Relaxed structures from a DFT study of the aqueous cleavage of the Ga-O bond of Ga(OH)2(H2O)-OIn(OH)2(H2O) (a cluster model of an oxide of In, Ga, Zn or Sn, such as IGZO or ITO) by HCl; 3 further explicit waters, its parts already together

They can include metastable forms and fragments. Learned potentials proposed many of the starting structures.

The reactants' complex (1 Cl, 1 Ga, 15 H, 1 In and 10 O atoms, singlet), relaxed in B3LYP-D4 in a continuum of water:
28
pbc="F F F"
O 0.334 -0.238 3.477
In 0.163 0.192 1.473
O -2.074 0.312 1.204
O -0.064 -1.968 0.849
O 0.253 0.847 -0.592
Ga 0.907 -0.236 -2.002
O -0.171 -1.747 -1.772
O 2.612 -0.636 -1.352
O 0.735 0.485 -3.676
Cl -1.987 3.095 -0.254
O 0.153 2.446 1.85
O -2.691 -1.233 -0.882
O 2.384 0.025 1.178
H -0.545 -0.219 3.886
H -2.27 1.216 0.854
H 3.315 -0.164 -1.824
H 0.669 -2.518 1.166
H -0.075 -2.054 -0.153
H -0.458 1.49 -0.796
H 1.4 1.171 -3.842
H 2.801 -0.632 1.759
H 0.013 -2.479 -2.379
H -0.12 2.67 2.756
H -0.518 2.867 1.249
H -1.821 -1.425 -1.318
H -2.341 -0.296 0.449
H -3.194 -0.717 -1.53
H 2.59 -0.252 0.225

The products' complex (1 Cl, 1 Ga, 15 H, 1 In and 10 O atoms, singlet), relaxed in B3LYP-D4 in a continuum of water:
28
pbc="F F F"
O 0.623 -0.983 -3.397
In 0.364 -0.263 -1.484
O 0.963 1.767 -1.769
O -1.608 0.34 -0.799
O 1.73 -0.452 0.199
Ga -1.069 -1.425 2.474
O -0.806 -2.96 1.456
O -2.316 -0.378 1.577
O -0.167 -2.375 -0.972
Cl -1.749 -1.921 4.535
O 0.544 -0.501 2.492
O 3.093 1.849 -0.187
O -1.276 3.001 -1.028
H 0.87 -0.246 -3.977
H 1.161 1.916 -2.707
H -1.886 0.029 0.132
H -1.651 1.335 -0.795
H -0.173 -3.577 1.851
H -3.209 -0.755 1.585
H -0.876 -2.727 -1.533
H -0.415 -2.608 -0.011
H -0.368 2.69 -1.315
H 2.974 2.52 0.503
H 0.466 0.386 2.874
H 2.33 0.343 0.206
H 1.259 -0.46 1.105
H -1.137 3.474 -0.194
H 2.33 1.98 -0.823

An intermediate (1 Cl, 1 Ga, 15 H, 1 In and 10 O atoms, singlet), relaxed in B3LYP-D4 in a continuum of water:
28
pbc="F F F"
O 3.605 -0.366 0.824
In 1.611 0.114 0.854
O 0.315 0.677 2.359
O 1.022 -2.047 1.259
O 0.59 0.102 -1.028
Ga -0.514 1.459 -1.736
O 0.393 3.004 -1.253
O -2.209 1.428 -1.002
O 2.187 2.276 0.465
Cl -0.569 1.177 -3.942
O -2.17 0.18 1.433
O -1.58 -2.314 0.785
O -0.482 -2.267 -1.721
H 3.713 -1.306 1.037
H 0.436 1.618 2.555
H 0.044 -2.221 1.126
H 1.485 -2.673 0.679
H -2.217 0.647 0.561
H -2.856 1.002 -1.584
H 1.523 2.667 -0.195
H 3.063 2.358 0.054
H -1.02 -2.393 -0.906
H -1.901 -1.398 1.048
H -1.274 0.417 1.799
H 0.254 -0.8 -1.287
H -2.126 -2.956 1.263
H -0.199 3.732 -1.013
H -1.124 -2.116 -2.431
